Relaxed structures: P6/mmm SrPd5(0001) on Fm-3m Pd(111)

1 cell of SrPd5(0001) on 4 of Pd(111), with [2-1-10] along [10-1]; the film is strained by +2.3% and +2.3% in the plane and −1.7% along its normal. The learned potential PET-MAD placed the film on the substrate, for up to three pairs of terminations. DFT then relaxed up to 6 Å on each side of the interface, with the rest of the substrate held and the rest of the film rigid, and the same atoms of each slab alone.

The interface (39 Pd and 3 Sr atoms), relaxed in r2SCAN+rVV10:
42
Lattice="5.5115 0 0 -2.7557 4.7731 0 0 0 38.4" pbc="T T F"
Pd 1.381 0.795 7.169
Pd 4.136 0.795 7.169
Pd 0.003 3.182 7.169
Pd 2.758 3.182 7.169
Pd 0.001 1.588 9.424
Pd 2.757 1.588 9.424
Pd -1.377 3.974 9.424
Pd 1.379 3.974 9.424
Pd 0 0 11.652
Pd 2.756 0 11.652
Pd -1.378 2.387 11.652
Pd 1.378 2.387 11.652
Pd 1.373 0.8 13.887
Pd 4.128 0.8 13.881
Pd -0.004 3.186 13.886
Pd 2.751 3.185 13.887
Pd -0.006 1.59 16.122
Pd 2.756 1.593 16.126
Pd -1.378 3.979 16.119
Pd 1.377 3.986 16.122
Pd 1.377 2.389 18.348
Pd 2.771 0.012 18.377
Pd 5.498 0.009 18.378
Pd 4.132 2.369 18.377
Pd 0.011 3.178 20.547
Pd 1.379 0.807 20.552
Pd 2.747 3.179 20.552
Sr 4.139 0.794 22.456
Pd 1.378 2.388 22.694
Pd -1.371 3.974 22.681
Pd 1.386 0.791 24.812
Pd 0.007 3.18 24.814
Pd 2.765 3.18 24.814
Sr 4.141 0.792 26.857
Pd 1.385 2.382 26.95
Pd -1.368 3.977 26.948
Pd 1.389 0.794 29.083
Pd 0.008 3.179 29.083
Pd 2.767 3.178 29.081
Sr 4.14 0.794 30.913
Pd 1.388 2.389 31.252
Pd -1.372 3.977 31.251

The strained slab of P6/mmm SrPd5(0001) alone (15 Pd and 3 Sr atoms), relaxed in r2SCAN+rVV10:
18
Lattice="5.5115 0 0 -2.7557 4.7731 0 0 0 24" pbc="T T F"
Pd 1.386 0.794 6.659
Pd 0.009 3.18 6.668
Pd 2.764 3.181 6.658
Sr 4.141 0.794 8.606
Pd 1.392 2.381 8.8
Pd -1.376 3.978 8.8
Pd 1.385 0.793 10.915
Pd 0.008 3.179 10.909
Pd 2.763 3.18 10.917
Sr 4.14 0.791 12.961
Pd 1.384 2.382 13.054
Pd -1.369 3.977 13.053
Pd 1.387 0.793 15.188
Pd 0.007 3.179 15.188
Pd 2.766 3.178 15.185
Sr 4.139 0.793 17.017
Pd 1.387 2.389 17.357
Pd -1.373 3.977 17.355

The interface (39 Pd and 3 Sr atoms), relaxed in r2SCAN+rVV10:
42
Lattice="5.5115 0 0 -2.7557 4.7731 0 0 0 38.4" pbc="T T F"
Pd 1.381 0.795 7.114
Pd 4.136 0.795 7.114
Pd 0.003 3.182 7.114
Pd 2.758 3.182 7.114
Pd 0.001 1.588 9.369
Pd 2.757 1.588 9.369
Pd -1.377 3.974 9.369
Pd 1.379 3.974 9.369
Pd 0 0 11.596
Pd 2.756 0 11.596
Pd -1.378 2.387 11.596
Pd 1.378 2.387 11.596
Pd 1.372 0.801 13.824
Pd 4.128 0.798 13.833
Pd -0.003 3.189 13.833
Pd 2.748 3.189 13.834
Pd 0.01 1.591 16.059
Pd 2.735 1.59 16.061
Pd -1.383 4.004 16.061
Pd 1.372 3.986 16.109
Pd -1.381 2.395 18.209
Pd -0.003 0.009 18.376
Pd 2.758 0.006 18.374
Pd 1.374 2.397 18.375
Pd 1.397 0.801 20.557
Pd 1.384 3.985 20.566
Sr -1.363 2.394 21.018
Pd 0.014 0.008 22.74
Pd 2.769 0.008 22.74
Pd 1.391 2.393 22.742
Pd 1.395 0.8 24.889
Pd 1.39 3.988 24.889
Sr -1.363 2.393 25.013
Pd 0.016 0.004 27.039
Pd 2.769 0.007 27.039
Pd 1.392 2.394 27.039
Pd 1.395 0.807 29.159
Pd 1.393 3.989 29.159
Sr -1.362 2.398 29.285
Pd 0.014 0.007 31.308
Pd 2.768 0.012 31.309
Pd 1.394 2.398 31.309

The strained slab of P6/mmm SrPd5(0001) alone (15 Pd and 3 Sr atoms), relaxed in r2SCAN+rVV10:
18
Lattice="5.5115 0 0 -2.7557 4.7731 0 0 0 24" pbc="T T F"
Pd 1.394 0.803 6.625
Pd 1.4 3.987 6.625
Sr -1.359 2.394 6.996
Pd 0.019 0.007 8.812
Pd 2.775 0.007 8.806
Pd 1.397 2.394 8.811
Pd 1.4 0.801 10.944
Pd 1.393 3.986 10.944
Sr -1.36 2.393 11.05
Pd 0.02 0.003 13.084
Pd 2.772 0.006 13.084
Pd 1.396 2.393 13.084
Pd 1.398 0.806 15.204
Pd 1.397 3.988 15.204
Sr -1.359 2.397 15.33
Pd 0.017 0.005 17.353
Pd 2.771 0.011 17.354
Pd 1.397 2.396 17.354
